Relaxed structures: amorphous La55Zr45 oxide

A learned potential made each cell by melting and quenching, and DFT then relaxed it at 0 K.

A cell of the glass, with its volume free (La20O62Zr16), relaxed in r2SCAN+rVV10:
98
Lattice="11.2966 0 0 0 11.2966 0 0 0 11.2966" pbc="T T T"
O 9.867 7.433 0.084
La 8.741 9.894 0.053
O 6.238 0.691 0.17
O 6.266 5.69 0.707
O 2.001 4.43 0.931
Zr 1.829 8.885 0.873
O 4.494 3.317 1.047
O 0.566 10.447 1.016
O 7.264 2.859 1.268
O 3.693 9.325 1.49
Zr 2.432 2.468 1.725
La 9.663 3.249 1.794
La 5.756 8.026 1.843
O 3.605 0.877 2.014
Zr 7.025 0.891 2.027
O 7.173 10.157 2.004
O 11.187 5.443 2.142
O 8.63 6.068 2.056
Zr 10.264 7.343 2.137
O 0.449 1.834 2.24
O 3.793 6.396 2.28
O 9.802 9.464 2.306
O 8.967 1.047 2.587
La 6.003 4.32 2.702
Zr 1.897 5.702 2.73
O 1.011 7.805 2.654
Zr 10.994 11.237 2.76
O 2.35 3.812 3.414
O 6.583 6.438 3.728
O 6.192 1.175 3.821
La 3.722 10.625 3.762
O 8.346 3.908 3.873
O 5.618 9.061 3.932
O 1.249 10.648 3.927
O 9.526 7.589 4.124
La 8.125 9.618 4.2
Zr 8.436 5.848 4.457
O 4.948 3.793 4.651
O 10.082 11.237 4.654
O 2.27 6.038 4.754
O 3.013 1.676 4.944
La 4.646 7.212 5.081
La 8.651 1.767 5.229
La 0.85 8.326 5.221
O 2.972 8.999 5.269
Zr 3.041 4.056 5.367
Zr 5.012 1.764 5.49
O 10.66 2.629 5.815
La 0.916 0.909 5.931
O 10.106 5.612 5.918
O 7.44 6.058 6.274
O 7.992 10.681 6.324
O 4.803 11.265 6.367
O 6.784 2.188 6.518
O 1.642 3.62 6.745
O 4.103 5.432 6.708
O 0.075 9.904 6.946
O 4.283 2.908 7.012
Zr 11.006 4.13 7.103
O 4.752 7.984 7.244
La 6.271 4.221 7.621
O 1.91 7.785 7.555
La 3.24 9.971 7.632
Zr 8.994 6.253 7.664
Zr 9.443 10.33 7.724
O 8.991 4.02 7.79
O 9.239 8.209 7.791
O 1.906 0.715 8.094
O 9.589 1.051 8.162
Zr 3.368 6.576 8.17
La 6.411 0.502 8.27
O 10.859 5.943 8.516
La 2.846 2.86 8.806
La 6.363 8.27 8.918
O 0.031 3.202 9.052
O 7.817 10.182 9.139
O 7.62 6.108 9.207
La 0.28 8.181 9.161
O 4.945 10.149 9.157
O 2.368 5.219 9.33
O 7.256 2.593 9.368
Zr 9.284 2.681 9.451
O 4.686 1.589 9.641
O 5.032 4.204 9.635
O 10.39 10.034 9.665
O 4.397 7.22 9.767
La 0.491 0.54 10.138
O 2.068 9.747 10.239
La 0.342 5.101 10.698
Zr 5.854 2.743 10.871
O 9.29 4.4 10.931
O 9.802 1.586 11.081
O 2.242 1.777 11.075
La 3.972 11.209 11.099
O 1.435 7.189 11.203
O 7.218 8.116 11.22
La 3.912 5.531 11.266
Zr 8.086 6.158 11.271

A cell of the glass, with its volume free (La20O62Zr16), relaxed in r2SCAN+rVV10:
98
Lattice="11.317 0 0 0 11.317 0 0 0 11.317" pbc="T T T"
O 5.649 4.386 0.04
La 6.677 6.648 0.105
O 7.991 3.181 0.441
La 0.626 9.651 0.464
Zr 3.678 4.296 0.803
La 9.284 0.961 1.056
La 6.418 10.57 1.286
O 0.88 0.339 1.61
O 4.583 2.476 1.57
O 10.351 4.541 1.594
O 2.25 8.029 1.645
O 4.145 10.78 1.673
La 0.806 2.805 1.774
Zr 6.491 3.45 1.875
O 5.436 8.26 1.915
O 7.143 1.429 2.103
O 2.105 4.807 2.135
O 7.377 5.498 2.065
La 0.543 6.588 2.364
O 8.544 10.358 2.451
O 4.834 4.903 2.626
Zr 3.591 9.07 2.608
O 9.481 7.117 2.751
O 11.226 9.269 2.822
Zr 9.019 5.151 3.342
O 10.527 1.502 3.384
La 4.039 1.076 3.568
O 7.822 3.42 3.607
O 2.439 10.455 3.648
O 2.008 2.394 3.729
Zr 9.251 8.895 3.733
Zr 0.501 11.049 3.66
La 5.983 6.786 3.777
O 6.132 11.288 4.131
La 8.242 1.002 4.233
O 10.884 5.238 4.325
La 3.221 4.511 4.442
O 4.234 8.424 4.506
O 7.443 8.649 4.76
O 9.922 10.564 4.829
O 7.896 5.842 4.901
O 4.919 2.805 5.009
O 1.879 6.66 5.034
La 0.38 2.628 5.49
O 10.081 7.899 5.538
O 4.928 5.536 5.674
O 0.902 0.339 5.754
La 6.892 3.862 5.861
La 5.729 10.046 5.943
O 3.879 0.424 5.974
O 9.249 3.037 6.121
Zr 0.106 6.412 6.096
Zr 3.165 7.866 6.215
O 1.596 9.154 6.315
O 2.569 3.229 6.435
La 7.882 7.383 6.837
O 0.417 4.615 6.885
La 10.725 9.752 6.94
Zr 4.282 2.221 6.96
O 5.412 7.733 6.984
Zr 2.334 11.047 7.159
O 6.273 2.007 7.403
O 9.634 5.963 7.487
O 3.716 9.562 7.496
O 6.951 5.333 7.739
O 3.003 6.428 7.687
Zr 9.896 3.96 7.78
Zr 5.016 5.854 7.941
O 0.071 2.427 8.046
O 0.482 7.363 8.049
O 6.957 9.933 8.021
O 9.374 0.085 8.121
O 4.461 3.876 8.343
O 3.124 1.248 8.448
O 0.797 11.044 8.638
O 9.295 8.504 8.669
La 1.998 3.864 8.782
O 8.853 3.062 9.242
Zr 10.68 1.009 9.269
Zr 10.324 6.862 9.388
La 5.09 9.373 9.373
Zr 8.33 10.171 9.52
O 11 4.834 9.582
La 6.595 2.367 9.719
O 5.03 7.014 9.694
La 2.348 7.377 9.814
O 5.284 0.248 10.42
O 8.757 5.976 10.518
O 2.767 9.628 10.512
O 7.85 0.526 10.615
O 2.864 5.366 10.581
O 10.165 10.703 10.683
O 7.107 9.04 10.765
La 3.225 0.667 10.998
O 10.728 2.277 11.027
Zr 9.591 4.149 11.015
O 0.158 7.451 10.963
O 2.411 2.86 11.246

A cell of the glass, with its volume free (La20O62Zr16), relaxed in r2SCAN+rVV10:
98
Lattice="11.3809 0 0 0 11.3809 0 0 0 11.3809" pbc="T T T"
O 4.1 1.981 0.242
Zr 0.393 1.558 0.536
Zr 6.371 8.229 0.493
La 8.345 1.595 0.71
La 7.851 5.116 0.652
O 8.913 10.755 0.932
Zr 10.133 7.54 0.984
Zr 2.131 7.962 1.029
O 6.632 3.276 1.184
O 4.326 7.903 1.226
O 2.146 5.981 1.435
O 1.339 11.367 1.424
O 1.854 2.856 1.582
O 4.12 10.778 1.558
O 6.545 6.597 1.721
O 10.334 2.265 1.887
La 4.541 5.455 1.867
O 0.32 8.593 1.949
O 9.672 5.888 2.106
O 6.573 9.433 2.19
La 0.3 4.514 2.298
La 3.524 1.418 2.45
O 9.21 8.304 2.817
Zr 8.472 10.214 2.799
O 7.966 0.999 2.96
O 2.58 8.857 3.019
Zr 4.644 9.428 2.969
Zr 0.887 10.26 3.164
O 10.393 10.819 3.52
O 3.81 5.945 4.012
O 1.786 0.516 4.061
La 10.013 1.643 4.21
O 0.409 3.279 4.16
O 4.651 11.031 4.23
Zr 9.259 6.788 4.25
O 11.302 6.175 4.387
La 6.489 1.168 4.705
O 3.901 2.369 4.664
O 7.215 6.906 4.744
O 7.735 10.537 4.699
La 1.921 7.116 4.824
O 4.83 8.422 4.868
O 9.01 4.922 5.091
Zr 1.885 2.24 5.202
O 1.015 9.391 5.237
Zr 5.239 6.364 5.337
O 5.781 4.366 5.534
O 8.282 2.503 5.81
O 9.517 8.07 5.926
O 0.088 1.808 6.145
La 7.066 8.997 6.097
La 3.244 10.309 6.146
O 2.011 4.149 6.203
La 10.924 4.316 6.359
Zr 7.523 4.597 6.516
O 2.651 1.102 6.845
O 3.794 6.555 6.778
Zr 11.014 9.169 6.849
O 6.425 0.373 6.955
La 4.566 2.621 7.066
O 1.081 7.157 7.184
O 6.602 6.456 7.287
O 10.161 10.856 7.522
O 4.844 9.435 7.625
Zr 2.354 5.407 7.771
O 6.682 3.32 7.95
O 9.129 5.029 7.889
La 8.431 1.699 8.012
O 1.414 9.808 8.048
La 0.629 0.93 8.262
O 10.456 2.725 8.316
O 7.614 9.312 8.425
O 3.599 3.981 8.608
O 0.679 4.813 8.76
O 10.568 8.409 8.779
Zr 6.037 10.753 8.78
La 8.508 7.07 8.882
La 4.898 7.384 8.911
O 4.742 0.908 9.11
Zr 1.213 8.062 9.276
O 2.714 6.648 9.425
Zr 10.257 4.198 9.726
O 7.493 0.445 9.851
La 9.315 10.236 10.033
O 1.703 1.6 10.288
La 5.673 2.969 10.347
O 8.459 3.329 10.328
O 6.631 6.778 10.36
O 5.482 9.46 10.388
O 10.477 0.815 10.513
O 9.622 5.946 10.671
O 2.377 9.064 10.677
La 2.396 3.934 10.759
La 3.379 11.238 10.796
O 4.536 4.812 11.103
O 0.424 7.458 11.109
O 0.017 3.69 11.291
O 8.545 8.306 11.377

A cell of the glass, with its volume free (La20O62Zr16), relaxed in r2SCAN+rVV10:
98
Lattice="11.3116 0 0 0 11.3116 0 0 0 11.3116" pbc="T T T"
O 7.343 0.378 0.228
O 3.361 4.435 0.277
O 7.654 8.546 0.32
O 4.288 10.03 0.401
O 6.113 2.903 0.616
O 9.915 0.77 0.74
Zr 8.053 2.242 0.783
Zr 5.656 8.481 0.779
O 8.848 5.179 0.943
La 2.544 6.7 1.249
O 1.59 9.029 1.342
Zr 8.669 10.327 1.253
O 0.093 6.599 1.454
O 0.965 3.122 1.607
O 6.22 6.561 1.569
O 10.064 8.894 1.732
Zr 10.835 4.72 1.905
La 4.173 3.02 2.244
Zr 3.176 10.123 2.233
O 9.247 2.956 2.31
La 8.457 7.131 2.293
O 4.225 8.111 2.305
O 6.922 9.53 2.416
O 4.291 0.603 2.543
La 11.08 1.506 2.797
O 3.418 5.262 2.887
O 1.517 11.225 2.907
O 9.055 11.209 3.201
Zr 5.238 6.312 3.326
O 5.799 4.341 3.379
O 9.602 5.385 3.421
O 0.736 4.83 3.667
La 0.063 9.309 3.688
La 6.007 11.028 3.929
O 2.762 2.848 4.093
La 7.93 3.958 4.184
O 3.647 9.787 4.22
O 9.845 7.685 4.256
O 6.873 6.789 4.4
O 7.29 1.681 4.648
O 1.245 7.442 4.627
Zr 2.563 4.735 4.733
Zr 10.907 6.022 4.968
O 3.858 6.609 5.038
O 10.675 1.594 5.075
La 2.691 0.744 5.183
Zr 8.959 0.517 5.335
O 10.075 10.151 5.564
Zr 2.775 8.407 5.665
O 9.695 4.47 5.815
La 8.353 8.49 5.801
O 1.524 10.065 5.784
O 7.158 10.48 5.938
O 4.836 0.503 6.106
O 4.115 4.088 6.174
O 1.222 4.99 6.317
O 7.07 4.411 6.537
La 5.328 6.174 6.798
La 6.293 2.207 6.912
O 10.168 6.863 6.878
O 4.483 8.6 6.904
O 2.103 2.13 6.968
O 8.74 1.562 7.104
La 11.134 2.697 7.169
Zr 8.67 5.388 7.34
O 7.444 7.064 7.324
O 1.859 7.972 7.498
La 0.074 9.767 7.602
Zr 5.467 10.318 7.594
Zr 3.243 3.567 7.9
O 9.035 9.672 8.008
O 10.117 4.486 8.465
La 0.737 6.089 8.503
O 6.443 0.578 8.599
O 3.965 5.503 8.591
O 11.084 0.672 8.737
O 3.876 10.806 8.744
O 4.774 2.849 8.96
O 1.543 3.838 9.039
La 8.726 0.393 9.234
O 5.989 9.143 9.221
O 7.643 5.474 9.383
La 8.119 8.134 9.429
La 3.34 8.547 9.383
O 1.022 9.494 9.865
O 10.15 6.913 10.101
O 8.669 2.82 10.348
Zr 9.342 4.821 10.377
La 4.906 0.781 10.463
La 5.425 4.956 10.463
O 1.596 7.067 10.466
O 9.831 9.815 10.702
La 0.618 0.147 10.81
O 4.549 7.187 10.942
O 2.54 1.589 11.004
Zr 1.754 3.435 11.041
O 11.21 4.409 11.089
Zr 11.248 8.222 11.29
